Relaxed surfaces of CRh2Cl2 (P-3m1)

Miller indices refer to the conventional cell with roughly a = 3.2 Å, c = 8.4 Å. A slab's termination, or an adsorbate's site, needn't be the most stable one. Unless it was free, the lattice is the bulk crystal's, which may come from another functional.

A (10-11) slab (4 C, 8 Cl and 8 Rh atoms, net moment 3 μB), relaxed in r2SCAN with the first 8 atoms held:
20
Lattice="3.2751 0 0 1.6376 9.2095 0 0 0 27.699" pbc="T T F"
Cl 3.275 0.243 12.434
C 3.275 6.589 12.5
Cl 1.638 3.725 12.567
Rh 1.638 7.229 13.701
Rh 3.275 5.075 13.998
Cl 3.275 8.579 15.132
C 1.638 5.715 15.199
Cl 3.275 2.852 15.265
Cl 1.643 6.976 6.977
Rh 3.281 7.238 8.776
Cl 3.275 4.773 9.64
C 1.643 7.402 9.918
Rh 3.273 8.121 11.214
Rh 1.636 5.95 11.276
Rh 3.277 6.354 16.423
Rh 1.64 4.183 16.485
C 3.27 4.902 17.781
Cl 1.637 7.531 18.059
Rh 1.631 5.066 18.923
Cl 3.269 5.328 20.722

A (10-12) slab (5 C, 10 Cl and 10 Rh atoms, net moment 1.8 μB), relaxed in r2SCAN with the first 13 atoms held:
25
Lattice="3.2751 0 0 0 10.4379 0 0 0 29.9774" pbc="T T F"
Cl 1.638 1.488 11.932
C 0 4.272 12.608
Cl 1.638 7.056 13.284
Rh 0 2.423 13.663
Rh 1.638 4.58 13.933
Cl 0 10.385 14.313
C 1.638 2.731 14.989
Cl 0 5.514 15.665
Rh 1.638 0.881 16.044
Rh 0 3.038 16.314
Cl 1.638 8.843 16.694
C 0 1.189 17.37
Cl 1.638 3.973 18.046
Cl 1.638 6.129 7.369
Rh 0 5.872 9.177
Cl 0 3.253 9.365
C 1.638 5.719 10.29
Rh 1.638 3.981 11.224
Rh 0 6.055 11.796
Rh 0 9.844 18.182
Rh 1.638 1.48 18.753
C 1.638 10.18 19.687
Cl 0 2.208 20.613
Rh 0 10.027 20.801
Cl 1.638 9.769 22.608

A (0001) slab (2 C, 4 Cl and 4 Rh atoms, net moment 2 μB), relaxed in r2SCAN with the first 4 atoms held:
10
Lattice="3.2751 0 0 -1.6376 2.8363 0 0 0 28.5101" pbc="T T F"
Rh 0 1.891 10.853
Cl 1.638 0.945 12.578
Cl 0 1.891 15.932
Rh 1.638 0.945 17.657
Cl 0 1.891 7.171
Rh 1.638 0.945 8.893
C 0 0 9.873
C 0 0 18.637
Rh 0 1.891 19.617
Cl 1.638 0.945 21.339

A (10-10) slab (8 C, 16 Cl and 16 Rh atoms, net moment 1.8 μB), relaxed in r2SCAN with the first 16 atoms held:
40
Lattice="6.5503 0 0 3.2751 8.7619 0 0 0 25.6854" pbc="T T F"
Rh 1.638 0.979 10.952
Rh 4.913 0.979 10.952
Cl 4.913 6.058 10.952
Cl 8.188 6.058 10.952
C 0 0 11.897
C 3.275 0 11.897
Cl 1.638 2.704 12.843
Cl 4.913 2.704 12.843
Rh 4.913 7.783 12.843
Rh 8.188 7.783 12.843
Rh 3.275 0.979 13.788
Rh 6.55 0.979 13.788
Cl 3.275 6.058 13.788
Cl 6.55 6.058 13.788
C 1.638 0 14.734
C 4.913 0 14.734
Cl 4.913 1.692 6.575
Cl 3.256 7.359 6.888
Cl 6.569 7.359 6.888
Rh 3.367 0.628 8.125
Rh 6.459 0.628 8.125
Rh 8.188 6.771 8.616
C 1.638 0.07 9.164
C 8.188 8.622 9.224
Cl 3.287 2.563 9.539
Cl 6.538 2.563 9.539
Rh 3.474 7.762 10.122
Rh 6.351 7.762 10.122
Rh 3.23 7.816 15.672
Rh 6.595 7.816 15.672
Cl 3.4 2.934 16.048
Cl 6.425 2.934 16.048
Rh 4.913 1.089 16.487
Cl 8.188 6.293 16.767
Rh 1.638 1.472 16.946
C 0.263 0.149 17.198
C 3.012 0.149 17.198
Rh 4.913 7.923 18.085
Cl 4.913 5.812 18.749
Cl 1.638 2.431 18.995
